Relaxed structures: Fm-3m Al(100) on I41/a BaWO4(001)

4 cells of Al(100) on 1 of BaWO4(001), with [01-1] along [100]; the film is strained by −0.3% and −0.3% in the plane and +0.5% along its normal. The learned potential PET-MAD placed the film on the substrate, for up to three pairs of terminations. DFT then relaxed up to 6 Å on each side of the interface, with the rest of the substrate held and the rest of the film rigid, and the same atoms of each slab alone.

The interface (Al24Ba6O24W6), relaxed in r2SCAN+rVV10:
60
Lattice="5.609 0 0 0 5.609 0 0 0 43.2" pbc="T T F"
O 4.385 2.014 6.681
O 1.208 3.602 6.681
Ba 2.805 5.607 7.601
W 5.605 2.802 7.686
O 0.81 1.493 8.62
O 4.795 4.106 8.631
O 3.533 1.507 9.757
O 2.076 4.098 9.755
Ba 0.001 0 10.743
W 2.805 2.803 10.745
O 1.509 2.088 11.742
O 4.1 3.521 11.742
O 4.1 0.717 12.883
O 1.509 4.892 12.883
W 2.804 0 13.883
Ba 0 2.804 13.883
O 2.088 1.295 14.882
O 3.521 4.314 14.882
O 4.892 1.295 16.023
O 0.717 4.314 16.023
W 0 0 17.023
Ba 2.804 2.804 17.023
O 1.295 0.717 18.022
O 4.314 4.892 18.022
O 4.314 2.088 19.163
O 1.295 3.521 19.163
Ba 2.805 0 20.145
W 0 2.805 20.163
O 0.741 1.522 21.161
O 4.867 4.086 21.162
O 3.607 1.543 22.242
O 2.001 4.065 22.238
W 2.804 2.806 23.215
Ba 0.001 0.001 23.305
O 1.618 1.968 24.29
O 3.987 3.648 24.289
Al 1.471 1.588 26.236
Al 4.135 4.027 26.236
Al 4.312 1.17 26.507
Al 1.293 4.445 26.508
Al 2.803 2.807 28.336
Al 2.803 0.003 28.443
Al 5.607 2.808 28.363
Al 5.608 0.003 28.536
Al 1.399 1.405 30.47
Al 4.193 1.434 30.505
Al 1.414 4.182 30.505
Al 4.208 4.212 30.47
Al 2.803 0.004 32.519
Al 5.608 0.004 32.519
Al 2.803 2.808 32.519
Al 5.608 2.808 32.519
Al 1.399 1.405 34.538
Al 4.203 1.405 34.538
Al 1.399 4.209 34.538
Al 4.203 4.209 34.538
Al 2.801 0.001 36.572
Al 5.606 0.001 36.572
Al 2.801 2.805 36.572
Al 5.606 2.805 36.572

The strained slab of Fm-3m Al(100) alone (Al24), relaxed in r2SCAN+rVV10:
24
Lattice="5.609 0 0 0 5.609 0 0 0 24" pbc="T T F"
Al 1.405 1.407 6.86
Al 4.209 1.407 6.86
Al 1.405 4.212 6.86
Al 4.209 4.212 6.86
Al 0.003 0.005 8.886
Al 2.807 0.005 8.886
Al 0.003 2.809 8.886
Al 2.807 2.809 8.886
Al 1.405 1.407 10.953
Al 4.21 1.407 10.953
Al 1.405 4.212 10.953
Al 4.21 4.212 10.953
Al 0.003 0.005 13.012
Al 2.808 0.005 13.012
Al 0.003 2.809 13.012
Al 2.808 2.809 13.012
Al 1.403 1.406 15.031
Al 4.208 1.406 15.031
Al 1.403 4.21 15.031
Al 4.208 4.21 15.031
Al 0.001 0.002 17.065
Al 2.806 0.002 17.065
Al 0.001 2.807 17.065
Al 2.806 2.807 17.065
